Relaxed structures from a DFT study of the gas-phase ligand exchange Hf(N(CH3)2)4 + BH3 → HfH(N(CH3)2)3 + BH2N(CH3)2

They can include metastable forms and fragments. Learned potentials proposed many of the starting structures.

An intermediate (1 B, 8 C, 27 H, 1 Hf and 4 N atoms, singlet), relaxed in ωB97X-D3(BJ):
41
pbc="F F F"
Hf -0.057 0.158 -0.208
C 0.624 2.777 1.341
H 0.178 3.166 0.413
H 0.03 3.174 2.188
H 1.646 3.198 1.431
N 0.636 1.327 1.33
C 1.194 0.78 2.548
H 0.624 1.098 3.444
H 2.248 1.089 2.699
H 1.178 -0.323 2.53
C -1.277 1.848 -2.711
H -1.406 2.948 -2.675
H -1.047 1.58 -3.762
H -2.239 1.386 -2.446
N -0.244 1.402 -1.808
C 1.059 1.974 -2.099
H 1.82 1.602 -1.384
H 1.418 1.707 -3.113
H 1.061 3.079 -2.018
C 2.008 -2.124 0.17
H 1.797 -3.195 -0.028
H 1.694 -1.918 1.207
H 3.107 -1.992 0.13
N 1.322 -1.257 -0.763
C 1.713 -1.519 -2.135
H 1.166 -0.858 -2.826
H 1.493 -2.564 -2.43
H 2.798 -1.355 -2.294
C -1.863 -0.775 2.328
H -1.911 0.32 2.399
H -2.857 -1.187 2.58
H -1.134 -1.142 3.069
N -1.467 -1.168 0.974
C -1.344 -2.623 0.866
H -1.02 -2.894 -0.148
H -2.313 -3.114 1.069
H -0.6 -3.006 1.584
B -2.389 -0.553 -0.128
H -3.55 -0.878 -0.121
H -1.837 -0.848 -1.206
H -2.259 0.68 0.004
